Relaxed structures from a DFT study of an adlayer of NH2 on Ru(10-11)

They can include metastable forms and reference structures, such as a clean host or a free molecule. Learned potentials proposed many of the starting structures, and made any amorphous part.

A slab (H18N9Ru56), relaxed in rev-vdW-DF2 with the first 28 atoms held:
83
Lattice="9.7555 0 0 -4.8777 9.4871 0 0 0 22.5" pbc="T T F"
Ru 3.493 0 6
Ru 8.371 1.355 6
Ru 3.493 2.711 6
Ru -1.385 4.066 6
Ru 3.493 5.421 6
Ru -1.385 6.777 6
Ru 3.493 8.132 6
Ru 0.866 0 6.343
Ru 5.743 1.355 6.343
Ru 0.866 2.711 6.343
Ru 5.744 4.066 6.343
Ru 0.866 5.421 6.343
Ru 5.744 6.777 6.343
Ru 0.866 8.132 6.343
Ru 7.241 0 8.058
Ru 2.363 1.355 8.058
Ru 7.241 2.711 8.058
Ru 2.363 4.066 8.058
Ru -2.515 5.421 8.058
Ru 2.363 6.777 8.058
Ru -2.515 8.132 8.058
Ru 4.614 0 8.401
Ru -0.264 1.355 8.401
Ru 4.614 2.711 8.401
Ru -0.264 4.066 8.401
Ru 4.614 5.421 8.401
Ru -0.264 6.777 8.401
Ru 4.614 8.132 8.401
Ru 1.248 0.006 10.14
Ru 1.227 2.708 10.129
Ru 6.096 4.063 10.114
Ru 1.211 5.438 10.122
Ru 6.101 6.8 10.106
Ru 6.11 1.357 10.183
Ru 1.232 8.149 10.188
Ru 3.481 1.375 10.475
Ru -1.374 2.699 10.5
Ru 3.459 4.086 10.459
Ru -1.391 5.397 10.476
Ru 3.472 6.805 10.46
Ru -1.396 8.116 10.487
Ru 3.513 9.484 10.496
Ru 5.048 5.407 12.045
Ru 4.967 0.005 12.131
Ru 4.947 2.726 12.124
Ru 0.166 4.075 12.126
Ru 0.059 6.77 12.14
Ru 0.199 1.339 12.165
Ru 5.08 8.085 12.161
Ru 7.231 4.071 12.414
Ru 2.429 5.517 12.372
Ru 2.403 0.073 12.607
Ru 7.262 1.402 12.592
Ru 2.393 2.873 12.607
Ru -2.497 6.742 12.583
Ru 2.389 8.131 12.596
N 0.983 0.741 14.027
N 4.005 3.032 13.966
N 0.978 3.673 14.003
N -0.931 6.447 13.974
N 5.8 7.291 14.01
N -0.864 9.473 13.971
N 7.401 0.026 14.116
N 7.342 2.887 14.094
N 2.463 6.65 14.112
H 4.073 3.989 14.329
H -0.897 5.477 14.301
H 5.372 6.483 14.477
H -0.756 8.634 14.541
H 0.491 0.021 14.565
H 8.283 0.043 14.639
H 4.125 0.788 14.594
H 8.211 2.855 14.636
H 0.464 3.019 14.604
H 1.326 4.45 14.575
H 1.374 1.432 14.677
H 6.542 2.883 14.733
H 1.65 6.691 14.737
H 3.32 6.752 14.665
H -3.544 7.899 14.731
H 6.622 0.022 14.785
H 4.05 2.397 14.774
H -0.937 7.049 14.809

A slab (H18N9Ru56), relaxed in rev-vdW-DF2 with the first 28 atoms held:
83
Lattice="9.7555 0 0 -4.8777 9.4871 0 0 0 22.5" pbc="T T F"
Ru 3.493 0 6
Ru 8.371 1.355 6
Ru 3.493 2.711 6
Ru -1.385 4.066 6
Ru 3.493 5.421 6
Ru -1.385 6.777 6
Ru 3.493 8.132 6
Ru 0.866 0 6.343
Ru 5.743 1.355 6.343
Ru 0.866 2.711 6.343
Ru 5.744 4.066 6.343
Ru 0.866 5.421 6.343
Ru 5.744 6.777 6.343
Ru 0.866 8.132 6.343
Ru 7.241 0 8.058
Ru 2.363 1.355 8.058
Ru 7.241 2.711 8.058
Ru 2.363 4.066 8.058
Ru -2.515 5.421 8.058
Ru 2.363 6.777 8.058
Ru -2.515 8.132 8.058
Ru 4.614 0 8.401
Ru -0.264 1.355 8.401
Ru 4.614 2.711 8.401
Ru -0.264 4.066 8.401
Ru 4.614 5.421 8.401
Ru -0.264 6.777 8.401
Ru 4.614 8.132 8.401
Ru 1.24 0.008 10.123
Ru 1.22 2.7 10.105
Ru 6.087 4.071 10.123
Ru 6.102 6.788 10.105
Ru 6.116 1.355 10.177
Ru 1.231 5.438 10.175
Ru 1.237 8.141 10.195
Ru 8.359 0.017 10.472
Ru 3.495 1.388 10.474
Ru -1.359 2.713 10.487
Ru 3.478 4.098 10.495
Ru -1.394 5.402 10.473
Ru 3.478 6.786 10.466
Ru -1.393 8.128 10.476
Ru 4.959 0.007 12.132
Ru 4.985 2.733 12.143
Ru 0.17 4.049 12.137
Ru 5.038 5.454 12.134
Ru 0.056 6.79 12.145
Ru 5.053 8.139 12.067
Ru 0.188 1.324 12.171
Ru 2.461 2.701 12.422
Ru 7.288 4.022 12.38
Ru 2.341 5.385 12.55
Ru 2.371 0.03 12.615
Ru 7.271 1.381 12.603
Ru -2.517 6.708 12.575
Ru 2.414 8.174 12.57
N 3.993 0.008 13.964
N 0.943 0.711 14.034
N 3.947 3.004 13.966
N 1.095 4.438 13.976
N 5.834 6.028 14.003
N -0.974 6.528 13.98
N 2.723 6.745 14.04
N 7.287 0.028 14.144
N 7.42 2.884 14.097
H 3.984 3.976 14.289
H -1.039 5.564 14.326
H 3.659 6.717 14.45
H 1.522 3.679 14.519
H 4.031 0.832 14.562
H -1.428 2.837 14.573
H 0.688 5.119 14.629
H 6.198 5.287 14.615
H 5.475 6.788 14.594
H -0.748 8.68 14.562
H -4.423 9.475 14.575
H 6.456 0.017 14.746
H 8.128 0.053 14.732
H 1.303 1.416 14.688
H 4.133 2.405 14.781
H 6.659 2.835 14.783
H 2.03 6.773 14.797
H -1.051 7.147 14.796

A slab (H18N9Ru56), relaxed in rev-vdW-DF2 with the first 28 atoms held:
83
Lattice="9.7555 0 0 -4.8777 9.4871 0 0 0 22.5" pbc="T T F"
Ru 3.493 0 6
Ru 8.371 1.355 6
Ru 3.493 2.711 6
Ru -1.385 4.066 6
Ru 3.493 5.421 6
Ru -1.385 6.777 6
Ru 3.493 8.132 6
Ru 0.866 0 6.343
Ru 5.743 1.355 6.343
Ru 0.866 2.711 6.343
Ru 5.744 4.066 6.343
Ru 0.866 5.421 6.343
Ru 5.744 6.777 6.343
Ru 0.866 8.132 6.343
Ru 7.241 0 8.058
Ru 2.363 1.355 8.058
Ru 7.241 2.711 8.058
Ru 2.363 4.066 8.058
Ru -2.515 5.421 8.058
Ru 2.363 6.777 8.058
Ru -2.515 8.132 8.058
Ru 4.614 0 8.401
Ru -0.264 1.355 8.401
Ru 4.614 2.711 8.401
Ru -0.264 4.066 8.401
Ru 4.614 5.421 8.401
Ru -0.264 6.777 8.401
Ru 4.614 8.132 8.401
Ru 1.235 0.007 10.136
Ru 1.221 2.703 10.104
Ru 6.099 4.073 10.116
Ru 6.102 6.795 10.106
Ru 6.122 1.357 10.175
Ru 1.23 5.44 10.17
Ru 1.24 8.14 10.194
Ru 3.492 1.385 10.465
Ru -1.361 2.713 10.499
Ru 3.459 4.08 10.457
Ru -1.386 5.396 10.466
Ru 3.474 6.803 10.47
Ru -1.399 8.13 10.475
Ru 3.509 9.483 10.5
Ru 4.968 0.013 12.121
Ru 4.997 2.739 12.131
Ru 0.167 4.066 12.137
Ru 5.032 5.41 12.054
Ru 0.053 6.779 12.142
Ru 0.19 1.345 12.164
Ru 5.074 8.097 12.156
Ru 2.47 2.726 12.41
Ru 7.242 4.086 12.418
Ru 2.363 5.394 12.543
Ru 2.393 0.09 12.611
Ru 7.271 1.389 12.599
Ru -2.516 6.76 12.559
Ru 2.389 8.183 12.574
N 3.954 3.013 13.95
N 0.987 0.846 14.03
N 1.103 4.463 13.975
N -1.003 6.495 13.979
N 2.757 6.755 14.03
N 5.84 7.348 14.02
N -0.86 9.481 13.959
N 7.293 0.034 14.145
N 7.476 2.891 14.075
H 4.001 3.98 14.287
H -1.08 5.528 14.31
H 3.698 6.888 14.409
H -1.357 2.861 14.52
H 1.538 3.724 14.537
H 5.504 6.517 14.523
H -0.706 8.643 14.519
H 0.446 0.182 14.597
H 4.09 0.798 14.583
H 1.341 1.587 14.645
H 0.686 5.155 14.611
H 8.141 0.034 14.724
H -3.498 7.992 14.704
H 6.471 0.033 14.759
H 4.133 2.4 14.756
H 6.736 2.876 14.783
H 2.081 6.757 14.805
H -1.093 7.103 14.804

A slab (H20N10Ru56), relaxed in rev-vdW-DF2 with the first 28 atoms held:
86
Lattice="9.7555 0 0 -4.8777 9.4871 0 0 0 22.5" pbc="T T F"
Ru 3.493 0 6
Ru 8.371 1.355 6
Ru 3.493 2.711 6
Ru -1.385 4.066 6
Ru 3.493 5.421 6
Ru -1.385 6.777 6
Ru 3.493 8.132 6
Ru 0.866 0 6.343
Ru 5.743 1.355 6.343
Ru 0.866 2.711 6.343
Ru 5.744 4.066 6.343
Ru 0.866 5.421 6.343
Ru 5.744 6.777 6.343
Ru 0.866 8.132 6.343
Ru 7.241 0 8.058
Ru 2.363 1.355 8.058
Ru 7.241 2.711 8.058
Ru 2.363 4.066 8.058
Ru -2.515 5.421 8.058
Ru 2.363 6.777 8.058
Ru -2.515 8.132 8.058
Ru 4.614 0 8.401
Ru -0.264 1.355 8.401
Ru 4.614 2.711 8.401
Ru -0.264 4.066 8.401
Ru 4.614 5.421 8.401
Ru -0.264 6.777 8.401
Ru 4.614 8.132 8.401
Ru 1.231 0.009 10.123
Ru 1.209 2.713 10.075
Ru 6.106 6.794 10.12
Ru 6.126 1.364 10.181
Ru 6.11 4.064 10.165
Ru 1.221 5.442 10.165
Ru 1.237 8.132 10.18
Ru 3.489 1.381 10.45
Ru -1.367 2.705 10.482
Ru 3.474 4.096 10.472
Ru -1.41 5.399 10.478
Ru 3.506 6.778 10.49
Ru -1.4 8.135 10.465
Ru 3.497 9.481 10.495
Ru 4.973 0.003 12.094
Ru 0.189 1.357 12.127
Ru 4.979 2.697 12.141
Ru 0.148 4.073 12.116
Ru 5.047 5.406 12.14
Ru 0.063 6.785 12.133
Ru 5.069 8.137 12.145
Ru 2.441 2.738 12.349
Ru 7.241 4.09 12.543
Ru 2.34 5.384 12.545
Ru -2.497 6.86 12.545
Ru 2.405 0.131 12.595
Ru 7.295 1.327 12.582
Ru 2.39 8.173 12.573
N -0.828 9.476 13.936
N 1.003 0.964 14.007
N 7.805 2.754 14.007
N 3.769 2.9 13.979
N 1.068 4.466 13.971
N 5.912 4.79 13.994
N -0.996 6.513 13.97
N 2.739 6.739 14.03
N -3.856 7.599 14.003
N 7.233 0.004 14.159
H -0.963 2.716 14.28
H -1.078 5.537 14.275
H 3.731 3.853 14.358
H 3.681 6.792 14.423
H 4.277 0.791 14.526
H 1.491 3.729 14.543
H 5.521 3.998 14.513
H -0.685 8.63 14.484
H 0.427 0.343 14.589
H 1.361 1.721 14.598
H 0.649 5.164 14.598
H 6.375 5.431 14.645
H 5.444 6.887 14.584
H -3.446 8.31 14.616
H 3.678 2.246 14.766
H 7.214 2.737 14.848
H 2.059 6.753 14.799
H -1.043 7.102 14.813
H 1.518 9.484 14.752
H 3.189 9.476 14.759

A slab (H20N10Ru56), relaxed in rev-vdW-DF2 with the first 28 atoms held:
86
Lattice="9.7555 0 0 -4.8777 9.4871 0 0 0 22.5" pbc="T T F"
Ru 3.493 0 6
Ru 8.371 1.355 6
Ru 3.493 2.711 6
Ru -1.385 4.066 6
Ru 3.493 5.421 6
Ru -1.385 6.777 6
Ru 3.493 8.132 6
Ru 0.866 0 6.343
Ru 5.743 1.355 6.343
Ru 0.866 2.711 6.343
Ru 5.744 4.066 6.343
Ru 0.866 5.421 6.343
Ru 5.744 6.777 6.343
Ru 0.866 8.132 6.343
Ru 7.241 0 8.058
Ru 2.363 1.355 8.058
Ru 7.241 2.711 8.058
Ru 2.363 4.066 8.058
Ru -2.515 5.421 8.058
Ru 2.363 6.777 8.058
Ru -2.515 8.132 8.058
Ru 4.614 0 8.401
Ru -0.264 1.355 8.401
Ru 4.614 2.711 8.401
Ru -0.264 4.066 8.401
Ru 4.614 5.421 8.401
Ru -0.264 6.777 8.401
Ru 4.614 8.132 8.401
Ru 1.22 0.011 10.112
Ru 1.228 2.715 10.095
Ru 1.22 5.421 10.112
Ru 6.129 1.355 10.179
Ru 6.128 4.081 10.179
Ru 6.102 6.774 10.168
Ru 1.226 8.145 10.166
Ru 8.383 0.009 10.48
Ru 3.492 1.361 10.451
Ru -1.372 2.716 10.489
Ru 3.49 4.07 10.451
Ru -1.368 5.424 10.483
Ru 3.461 6.806 10.486
Ru -1.417 8.111 10.486
Ru 4.95 0.013 12.131
Ru 0.18 1.375 12.136
Ru 5.025 2.716 12.11
Ru 0.182 4.056 12.135
Ru 4.949 5.42 12.131
Ru 0.157 6.792 12.129
Ru 5.032 8.126 12.13
Ru 2.489 2.715 12.389
Ru 2.376 0.106 12.532
Ru 2.374 5.328 12.532
Ru -2.543 6.807 12.55
Ru 7.289 1.378 12.578
Ru 7.292 4.051 12.576
Ru 2.337 8.114 12.55
N 4.001 2.716 13.939
N 1.067 0.981 13.987
N 1.068 4.453 13.987
N -2.083 5.473 14.036
N 3.861 5.667 13.957
N 1.043 7.305 13.993
N -3.838 7.616 13.992
N -1.016 9.25 13.957
N 2.795 9.448 14.038
N 7.337 2.716 14.139
H 3.783 6.641 14.271
H -1.097 8.276 14.272
H -1.128 5.454 14.398
H 3.75 9.469 14.401
H 1.481 1.739 14.542
H 4.221 1.894 14.501
H 4.224 3.537 14.5
H 1.484 3.696 14.541
H 0.581 0.354 14.644
H 0.581 5.079 14.643
H 1.493 6.627 14.611
H 5.528 6.854 14.556
H 0.652 8.066 14.558
H -3.389 8.295 14.612
H 8.215 2.715 14.671
H 3.785 0.367 14.785
H 6.539 2.718 14.785
H 3.782 5.062 14.784
H -2.735 5.454 14.829
H 2.143 9.466 14.832

A slab (H20N10Ru56), relaxed in rev-vdW-DF2 with the first 28 atoms held:
86
Lattice="9.7555 0 0 -4.8777 9.4871 0 0 0 22.5" pbc="T T F"
Ru 3.493 0 6
Ru 8.371 1.355 6
Ru 3.493 2.711 6
Ru -1.385 4.066 6
Ru 3.493 5.421 6
Ru -1.385 6.777 6
Ru 3.493 8.132 6
Ru 0.866 0 6.343
Ru 5.743 1.355 6.343
Ru 0.866 2.711 6.343
Ru 5.744 4.066 6.343
Ru 0.866 5.421 6.343
Ru 5.744 6.777 6.343
Ru 0.866 8.132 6.343
Ru 7.241 0 8.058
Ru 2.363 1.355 8.058
Ru 7.241 2.711 8.058
Ru 2.363 4.066 8.058
Ru -2.515 5.421 8.058
Ru 2.363 6.777 8.058
Ru -2.515 8.132 8.058
Ru 4.614 0 8.401
Ru -0.264 1.355 8.401
Ru 4.614 2.711 8.401
Ru -0.264 4.066 8.401
Ru 4.614 5.421 8.401
Ru -0.264 6.777 8.401
Ru 4.614 8.132 8.401
Ru 6.121 4.081 10.147
Ru 6.098 6.788 10.109
Ru -3.647 9.483 10.104
Ru 6.131 1.353 10.159
Ru 1.226 2.729 10.157
Ru 1.229 5.423 10.196
Ru 1.241 8.133 10.169
Ru 3.47 1.358 10.438
Ru 3.473 4.092 10.448
Ru 8.396 0.003 10.471
Ru -1.368 2.713 10.478
Ru -1.396 5.413 10.507
Ru 3.498 6.775 10.485
Ru -1.388 8.155 10.467
Ru 4.998 2.7 12.039
Ru 5.017 0.026 12.127
Ru 0.172 1.351 12.123
Ru 5.045 5.411 12.125
Ru 0.076 6.795 12.131
Ru 5.058 8.139 12.132
Ru 0.081 4.105 12.21
Ru 2.483 0.019 12.406
Ru 7.277 1.334 12.536
Ru 2.373 2.662 12.497
Ru 7.19 4.08 12.582
Ru 2.411 5.448 12.553
Ru -2.511 6.862 12.566
Ru 2.389 8.104 12.584
N 4 0.333 13.947
N 1.119 1.715 13.929
N -0.941 6.857 13.94
N 2.866 3.99 13.973
N 5.822 4.808 14.001
N -3.893 7.69 13.997
N 7.54 2.68 14.05
N 2.374 6.759 14.14
N 2.675 9.482 14.063
H 4.014 1.313 14.253
H 3.824 4.117 14.297
N 0.092 4.17 14.338
H 8.493 0.016 14.472
H 1.537 1.007 14.542
H 0.704 2.518 14.469
H -1.282 2.594 14.466
H -0.876 6.018 14.517
H -0.981 7.678 14.543
H 5.495 4.017 14.575
H 6.233 5.502 14.635
H 5.282 7.069 14.575
H -3.518 8.433 14.597
H -0.837 4.352 14.73
H 0.704 4.922 14.671
H 1.539 6.814 14.736
H 3.21 6.761 14.737
H 6.84 2.603 14.797
H 2.238 3.919 14.782
H -0.611 9.244 14.758
H 1.968 9.485 14.807

A slab (H20N10Ru56), relaxed in rev-vdW-DF2 with the first 28 atoms held:
86
Lattice="9.7555 0 0 -4.8777 9.4871 0 0 0 22.5" pbc="T T F"
Ru 3.493 0 6
Ru 8.371 1.355 6
Ru 3.493 2.711 6
Ru -1.385 4.066 6
Ru 3.493 5.421 6
Ru -1.385 6.777 6
Ru 3.493 8.132 6
Ru 0.866 0 6.343
Ru 5.743 1.355 6.343
Ru 0.866 2.711 6.343
Ru 5.744 4.066 6.343
Ru 0.866 5.421 6.343
Ru 5.744 6.777 6.343
Ru 0.866 8.132 6.343
Ru 7.241 0 8.058
Ru 2.363 1.355 8.058
Ru 7.241 2.711 8.058
Ru 2.363 4.066 8.058
Ru -2.515 5.421 8.058
Ru 2.363 6.777 8.058
Ru -2.515 8.132 8.058
Ru 4.614 0 8.401
Ru -0.264 1.355 8.401
Ru 4.614 2.711 8.401
Ru -0.264 4.066 8.401
Ru 4.614 5.421 8.401
Ru -0.264 6.777 8.401
Ru 4.614 8.132 8.401
Ru 1.223 0.007 10.112
Ru 6.076 1.349 10.121
Ru 6.095 4.064 10.104
Ru 6.106 6.775 10.125
Ru 1.244 2.722 10.155
Ru 1.239 5.439 10.195
Ru 1.223 8.123 10.187
Ru 8.383 0.016 10.472
Ru 3.469 1.385 10.493
Ru 8.355 2.696 10.467
Ru 3.508 4.093 10.478
Ru -1.381 5.437 10.47
Ru 3.489 6.786 10.476
Ru -1.382 8.133 10.499
Ru 4.937 0.016 12.132
Ru 0.179 1.395 12.13
Ru 5.032 2.702 12.122
Ru 0.065 4.084 12.106
Ru 5.056 5.43 12.139
Ru 5.037 8.164 12.133
Ru 0.086 6.791 12.22
Ru 7.29 1.28 12.367
Ru -2.535 6.724 12.403
Ru 7.263 3.937 12.542
Ru 2.358 2.709 12.553
Ru 2.43 5.444 12.552
Ru 2.401 8.164 12.599
Ru -2.498 9.414 12.553
N -0.956 4.14 13.93
N 3.942 0.227 13.951
N 1.008 1.997 13.978
N 5.92 3.066 13.975
N 2.785 4.058 14.045
N 5.997 5.95 13.978
N -3.93 8.734 13.988
N 7.304 0.162 14.114
N 2.666 6.787 14.088
N -0.172 6.792 14.31
H 3.962 1.155 14.386
H 3.732 4.145 14.421
H -0.741 5.027 14.426
H 6.273 2.269 14.515
H 0.618 2.783 14.503
H 3.586 6.788 14.538
H -4.448 9.45 14.505
H 1.473 1.352 14.623
H -1.008 3.345 14.576
H 5.467 3.72 14.627
H 6.436 5.245 14.576
H 5.465 6.596 14.568
H -1.151 7 14.553
H -3.522 8.07 14.649
H 6.487 0.126 14.735
H 8.157 0.115 14.681
H 0.369 7.569 14.712
H -0.866 8.978 14.66
H 2.118 4.1 14.826
H 1.934 6.681 14.801

A slab (H22N11Ru56), relaxed in rev-vdW-DF2 with the first 28 atoms held:
89
Lattice="9.7555 0 0 -4.8777 9.4871 0 0 0 22.5" pbc="T T F"
Ru 3.493 0 6
Ru 8.371 1.355 6
Ru 3.493 2.711 6
Ru -1.385 4.066 6
Ru 3.493 5.421 6
Ru -1.385 6.777 6
Ru 3.493 8.132 6
Ru 0.866 0 6.343
Ru 5.743 1.355 6.343
Ru 0.866 2.711 6.343
Ru 5.744 4.066 6.343
Ru 0.866 5.421 6.343
Ru 5.744 6.777 6.343
Ru 0.866 8.132 6.343
Ru 7.241 0 8.058
Ru 2.363 1.355 8.058
Ru 7.241 2.711 8.058
Ru 2.363 4.066 8.058
Ru -2.515 5.421 8.058
Ru 2.363 6.777 8.058
Ru -2.515 8.132 8.058
Ru 4.614 0 8.401
Ru -0.264 1.355 8.401
Ru 4.614 2.711 8.401
Ru -0.264 4.066 8.401
Ru 4.614 5.421 8.401
Ru -0.264 6.777 8.401
Ru 4.614 8.132 8.401
Ru 6.091 6.783 10.065
Ru -3.655 9.484 10.108
Ru 6.111 1.364 10.187
Ru 1.237 2.727 10.158
Ru 6.108 4.054 10.158
Ru 1.251 5.428 10.186
Ru 1.235 8.136 10.167
Ru 8.381 0.013 10.476
Ru 3.48 1.38 10.495
Ru -1.37 2.715 10.484
Ru 3.51 4.074 10.471
Ru -1.378 5.406 10.475
Ru 3.511 6.779 10.46
Ru -1.39 8.126 10.459
Ru 0.188 1.356 12.133
Ru 5.053 5.44 12.117
Ru 0.118 6.798 12.146
Ru 5.044 8.131 12.119
Ru 0.082 9.484 12.11
Ru 4.979 2.674 12.216
Ru 0.113 4.137 12.208
Ru -2.441 6.762 12.359
Ru 7.286 1.298 12.524
Ru 2.348 2.691 12.519
Ru 7.239 4.122 12.499
Ru 2.429 5.476 12.524
Ru -2.509 9.38 12.548
Ru 2.39 8.153 12.59
N 3.933 0.11 13.901
N 7.699 2.727 13.931
N 5.992 5.08 13.935
N -1.056 6.778 13.908
N 1.078 1.842 13.967
N 2.79 4.08 13.963
N -3.882 8.521 13.98
N 7.259 0.018 14.134
N 2.648 6.788 14.089
H -1.094 2.613 14.246
H 3.977 1.065 14.257
H 3.74 4.2 14.313
N 5.03 2.627 14.387
N 0.136 4.287 14.357
H -1 5.885 14.391
H 0.73 2.687 14.486
H 5.618 4.256 14.479
H 3.582 6.775 14.513
H 1.506 1.152 14.589
H 6.38 5.801 14.551
H -1.085 7.517 14.608
H -3.532 7.764 14.576
H -4.434 9.165 14.559
H 8.099 0.03 14.724
H 5.598 1.847 14.729
H 7.066 2.766 14.737
H 2.117 4.069 14.739
H 0.647 5.125 14.651
H -0.807 8.965 14.694
H 1.552 9.456 14.74
H -0.784 4.329 14.808
H 1.935 6.827 14.829
H 4.135 2.566 14.882

A slab (H22N11Ru56), relaxed in rev-vdW-DF2 with the first 28 atoms held:
89
Lattice="9.7555 0 0 -4.8777 9.4871 0 0 0 22.5" pbc="T T F"
Ru 3.493 0 6
Ru 8.371 1.355 6
Ru 3.493 2.711 6
Ru -1.385 4.066 6
Ru 3.493 5.421 6
Ru -1.385 6.777 6
Ru 3.493 8.132 6
Ru 0.866 0 6.343
Ru 5.743 1.355 6.343
Ru 0.866 2.711 6.343
Ru 5.744 4.066 6.343
Ru 0.866 5.421 6.343
Ru 5.744 6.777 6.343
Ru 0.866 8.132 6.343
Ru 7.241 0 8.058
Ru 2.363 1.355 8.058
Ru 7.241 2.711 8.058
Ru 2.363 4.066 8.058
Ru -2.515 5.421 8.058
Ru 2.363 6.777 8.058
Ru -2.515 8.132 8.058
Ru 4.614 0 8.401
Ru -0.264 1.355 8.401
Ru 4.614 2.711 8.401
Ru -0.264 4.066 8.401
Ru 4.614 5.421 8.401
Ru -0.264 6.777 8.401
Ru 4.614 8.132 8.401
Ru 1.242 0.016 10.124
Ru 1.222 2.725 10.07
Ru 6.112 4.074 10.149
Ru 6.088 6.782 10.123
Ru 6.141 1.363 10.177
Ru 1.229 5.441 10.179
Ru 1.233 8.129 10.173
Ru 3.48 4.072 10.447
Ru 8.388 0.014 10.469
Ru 3.487 1.368 10.451
Ru -1.355 2.702 10.477
Ru -1.405 5.401 10.483
Ru 3.486 6.783 10.508
Ru -1.414 8.128 10.459
Ru 4.995 0 12.092
Ru 0.231 1.373 12.119
Ru 4.991 2.69 12.106
Ru 0.18 4.076 12.118
Ru 5.003 5.404 12.145
Ru 0.053 6.763 12.117
Ru 5.041 8.146 12.127
Ru 2.45 2.778 12.402
Ru 7.323 1.363 12.541
Ru 7.237 4.097 12.519
Ru -2.536 6.855 12.515
Ru 2.437 0.107 12.58
Ru 2.364 8.133 12.582
Ru 2.326 5.437 12.998
N 3.891 2.7 13.885
N 5.931 4.796 13.94
N -0.791 9.339 13.934
N 1.082 0.98 13.995
N 7.756 2.77 14.002
N -1.107 6.468 13.995
N -3.901 7.606 13.975
N 7.59 0.029 14.061
N 0.856 4.327 14.061
H -1.214 5.479 14.246
N 1.839 7.042 14.194
H -1.021 2.729 14.303
H 3.78 3.606 14.442
H -0.665 8.423 14.354
H 8.521 0.041 14.488
H 3.792 1.907 14.518
H 5.465 4.05 14.464
H 5.294 6.936 14.508
H 0.865 7.05 14.525
H 0.555 0.363 14.627
H 4.382 0.539 14.633
H 1.502 1.715 14.576
H 1.27 3.568 14.612
H 6.33 5.472 14.597
H -3.481 8.284 14.618
H 0.366 4.951 14.714
H 6.883 0.024 14.806
H 7.137 2.756 14.822
H -1.324 7.014 14.844
N 3.327 5.056 14.878
H 2.473 7.164 14.994
H 4.026 5.769 15.109
H 2.602 5.142 15.602

A slab (H22N11Ru56), relaxed in rev-vdW-DF2 with the first 28 atoms held:
89
Lattice="9.7555 0 0 -4.8777 9.4871 0 0 0 22.5" pbc="T T F"
Ru 3.493 0 6
Ru 8.371 1.355 6
Ru 3.493 2.711 6
Ru -1.385 4.066 6
Ru 3.493 5.421 6
Ru -1.385 6.777 6
Ru 3.493 8.132 6
Ru 0.866 0 6.343
Ru 5.743 1.355 6.343
Ru 0.866 2.711 6.343
Ru 5.744 4.066 6.343
Ru 0.866 5.421 6.343
Ru 5.744 6.777 6.343
Ru 0.866 8.132 6.343
Ru 7.241 0 8.058
Ru 2.363 1.355 8.058
Ru 7.241 2.711 8.058
Ru 2.363 4.066 8.058
Ru -2.515 5.421 8.058
Ru 2.363 6.777 8.058
Ru -2.515 8.132 8.058
Ru 4.614 0 8.401
Ru -0.264 1.355 8.401
Ru 4.614 2.711 8.401
Ru -0.264 4.066 8.401
Ru 4.614 5.421 8.401
Ru -0.264 6.777 8.401
Ru 4.614 8.132 8.401
Ru 1.2 0.001 10.097
Ru 6.11 4.098 10.14
Ru 6.09 6.787 10.115
Ru 6.109 1.353 10.152
Ru 1.23 2.707 10.167
Ru 1.234 5.436 10.173
Ru 1.257 8.132 10.169
Ru 8.39 0.01 10.487
Ru 3.46 1.367 10.467
Ru -1.373 2.716 10.525
Ru 3.479 4.041 10.47
Ru -1.389 5.402 10.474
Ru 3.485 6.795 10.467
Ru -1.407 8.14 10.453
Ru 5.049 2.733 12.085
Ru 0.192 4.056 12.148
Ru 4.966 5.434 12.109
Ru 0.066 6.781 12.119
Ru 5.056 8.117 12.146
Ru 0.095 9.47 12.112
Ru 0.131 1.344 12.204
Ru 2.429 0.018 12.41
Ru 7.185 1.429 12.546
Ru 2.47 2.656 12.476
Ru 7.327 4.118 12.457
Ru -2.528 6.831 12.552
Ru 2.366 8.127 12.564
Ru 2.367 5.41 12.803
N 3.888 0.092 13.899
N 5.835 2.222 13.92
N 4.128 5.059 13.944
N -0.967 6.652 13.909
N 7.53 0.053 13.995
N 0.925 4.468 14.012
N -3.844 7.599 13.992
H 4.346 4.106 14.242
N 2.183 6.923 14.186
H 3.698 1.031 14.348
N 0.114 1.176 14.273
H -1.219 5.708 14.332
H 8.513 0.274 14.36
H 5.333 1.522 14.47
H 6.24 2.959 14.507
N -2.156 4.329 14.533
N 2.814 2.47 14.563
H 1.327 3.706 14.568
H 0.377 5.11 14.591
H 5.446 6.911 14.59
H -3.458 8.332 14.598
H -0.903 8.866 14.626
H 6.832 0.033 14.747
H 0.972 0.769 14.656
H -0.011 2.099 14.704
H 1.288 6.957 14.687
H -0.986 7.354 14.654
H 4.218 5.68 14.761
H 2.944 7.042 14.869
H 2.096 2.015 15.133
H 3.175 3.245 15.126
H -1.741 3.558 15.064
H 6.863 4.767 15.097
